Relaxed point defects in Be2TePo (Pmc21)

Each is one defect in a periodic cell, named by the atoms that it adds and removes. Nearby atoms may have rearranged, and its site needn't be the most stable one. Unless it was free, the lattice is the bulk crystal's, which may come from another functional.

One interstitial H atom (Be24HPo12Te12, charge -1), loosely relaxed in r2SCAN+rVV10:
49
Lattice="0 7.0084 -6.6779 0 7.0084 6.6779 12.125 0 0" pbc="T T T"
Po 1.979 5.851 -4.197
Po 6.006 5.859 -4.219
Po 10.072 5.889 -4.179
Te 4.012 9.374 -4.217
Te 12.116 9.365 -4.202
Te 8.046 9.393 -4.11
Be 8.042 4.642 -3.371
Be 1.999 8.246 -3.381
Be 6.011 8.24 -3.385
Be 4.002 4.639 -3.309
Be 12.077 4.63 -3.322
Be 10.085 8.305 -3.284
Po 2.072 1.153 -0.871
Po 10.144 1.17 -0.885
Te 0.004 4.611 -0.878
Te 3.982 4.673 -0.856
Te 7.922 4.753 -0.949
Po 1.972 8.2 -0.852
Te 3.998 11.661 -0.868
Po 6.138 1.217 -0.831
Po 10.096 8.146 -0.805
Po 6.03 8.226 -0.849
Te 8.022 11.705 -0.804
Te 12.1 11.7 -0.845
Be 1.967 5.804 -0.053
Be 2.002 12.802 -0.055
Be 5.982 12.871 -0.089
Be 0.076 2.335 -0.004
Be 4.092 2.367 -0.011
Be 5.968 5.843 -0.029
Be 4.001 9.41 0.023
Be 8.117 9.416 0.006
Be 12.046 9.43 -0.001
Be 10.064 12.815 -0.029
Be 8.764 2.885 0.317
Be 9.998 4.895 0.26
H 9.931 3.577 0.805
Po 6.026 5.849 2.495
Po 1.972 5.851 2.477
Te 4.013 9.377 2.477
Te 8.035 9.372 2.469
Te 12.102 9.379 2.463
Po 10.06 5.867 2.553
Be 1.998 8.245 3.282
Be 10.071 8.286 3.27
Be 4.001 4.632 3.357
Be 12.082 4.627 3.388
Be 6.008 8.229 3.353
Be 8.054 4.646 3.451

One interstitial H atom (Be24HPo12Te12, atomic moments summing to 0.6 μB), loosely relaxed in r2SCAN+rVV10:
49
Lattice="0 7.0084 -6.6779 0 7.0084 6.6779 12.125 0 0" pbc="T T T"
Po 1.973 5.856 -4.195
Po 6.001 5.866 -4.213
Po 10.069 5.886 -4.185
Te 4.009 9.383 -4.215
Te 12.115 9.367 -4.206
Te 8.037 9.392 -4.114
Be 8.032 4.659 -3.373
Be 1.996 8.257 -3.381
Be 5.998 8.251 -3.384
Be 3.989 4.647 -3.309
Be 12.074 4.64 -3.321
Be 10.077 8.298 -3.318
Te 7.914 4.754 -0.954
Po 2.072 1.138 -0.872
Po 10.149 1.166 -0.888
Te -0.001 4.625 -0.882
Te 3.98 4.667 -0.861
Po 1.992 8.2 -0.854
Po 6.021 8.222 -0.852
Te 4.016 11.681 -0.872
Te 12.098 11.678 -0.855
Po 6.144 1.222 -0.84
Po 10.082 8.182 -0.83
Te 8.043 11.698 -0.817
Be 6.018 12.839 -0.061
Be 0.088 2.333 -0.002
Be 4.097 2.362 0.001
Be 1.974 5.793 -0.042
Be 5.961 5.829 -0.015
Be 4.01 9.416 0.032
Be 8.083 9.396 0.024
Be 12.081 9.397 0.022
Be 2.007 12.775 -0.042
Be 10.081 12.798 -0.028
Be 8.778 2.873 0.319
Be 10.001 4.878 0.264
H 9.936 3.565 0.811
Po 1.965 5.85 2.48
Po 6.027 5.856 2.502
Po 10.057 5.886 2.539
Te 4.006 9.384 2.476
Te 8.028 9.381 2.472
Te 12.105 9.382 2.468
Be 1.994 8.247 3.286
Be 6.001 8.254 3.343
Be 10.066 8.302 3.271
Be 3.995 4.645 3.358
Be 12.07 4.633 3.381
Be 8.05 4.653 3.438

One interstitial H atom (Be48HPo24Te24, charge +1), relaxed in r2SCAN+rVV10:
97
Lattice="12.125 -7.0084 0 12.125 7.0084 0 0 -7.0084 13.3558" pbc="T T T"
Be 8.088 -4.625 0.024
Be 12.127 -4.635 0.022
Be 16.166 -4.635 0.008
Be 8.081 2.373 0.025
Be 12.118 2.386 0.023
Be 16.167 2.383 0.02
Po 14.043 -1.108 2.44
Te 12.118 -4.669 2.484
Te 16.165 -4.655 2.47
Te 8.095 -4.624 2.484
Po 2.023 -1.155 2.486
Po 6.066 -1.153 2.485
Po 10.132 -1.157 2.48
Po 22.21 -1.157 2.481
Po 18.276 -1.124 2.451
Te 8.092 2.342 2.487
Te 12.113 2.388 2.483
Te 16.167 2.367 2.48
H 16.111 -1.2 2.604
Be 10.09 -5.774 3.307
Be 14.139 -5.78 3.303
Be 6.07 1.23 3.303
Be 10.12 1.237 3.308
Be 14.135 1.308 3.316
Be 18.197 1.294 3.313
Be 12.064 -2.457 3.435
Be 16.188 -2.469 3.438
Be 4.044 -2.364 3.373
Be 8.09 -2.357 3.379
Be 20.268 -2.446 3.427
Be 12.121 4.656 3.378
Te 12.122 -9.357 5.824
Po 6.064 -5.83 5.832
Po 10.102 -5.839 5.832
Po 14.147 -5.843 5.828
Po 18.187 -5.841 5.828
Te 4.042 -2.353 5.821
Te 8.088 -2.351 5.824
Te 12.12 -2.367 5.849
Te 20.214 -2.365 5.845
Te 16.167 -2.345 5.838
Po 10.106 1.169 5.832
Po 14.145 1.179 5.833
Be 10.11 -8.233 6.64
Be 14.147 -8.24 6.628
Be 6.063 -1.231 6.628
Be 10.098 -1.224 6.641
Be 14.135 -1.216 6.634
Be 18.2 -1.216 6.634
Be 4.043 -4.619 6.712
Be 8.089 -4.622 6.711
Be 12.126 -4.643 6.721
Be 16.166 -4.637 6.707
Be 20.207 -4.64 6.72
Be 12.119 2.388 6.711
Te 12.124 -11.648 9.161
Po 6.062 -8.163 9.163
Po 10.104 -8.163 9.168
Po 14.147 -8.162 9.159
Po 18.186 -8.162 9.16
Te 4.041 -4.636 9.163
Te 8.084 -4.639 9.161
Te 12.123 -4.64 9.168
Te 16.166 -4.637 9.156
Te 20.209 -4.64 9.168
Po 10.104 -1.154 9.17
Po 14.146 -1.153 9.163
Be 8.084 -9.374 10.044
Be 12.126 -9.375 10.03
Be 16.166 -9.369 10.033
Be 2.02 -5.762 9.961
Be 6.062 -5.763 9.96
Be 10.102 -5.766 9.965
Be 14.146 -5.764 9.953
Be 18.186 -5.765 9.955
Be 22.23 -5.766 9.965
Be 8.081 -2.367 10.034
Be 12.124 -2.365 10.044
Be 16.166 -2.366 10.042
Te 8.087 -9.361 12.502
Te 12.118 -9.372 12.487
Te 16.166 -9.365 12.502
Po 2.02 -5.843 12.496
Po 6.062 -5.841 12.495
Po 10.104 -5.838 12.5
Po 14.143 -5.825 12.489
Po 18.188 -5.828 12.493
Po 22.229 -5.838 12.5
Te 8.088 -2.364 12.493
Te 16.168 -2.353 12.5
Te 12.121 -2.35 12.501
Be 14.138 -8.227 13.229
Be 18.194 -8.23 13.243
Be 6.065 -8.237 13.305
Be 10.109 -8.235 13.293
Be 10.099 -1.226 13.296
Be 14.145 -1.23 13.305
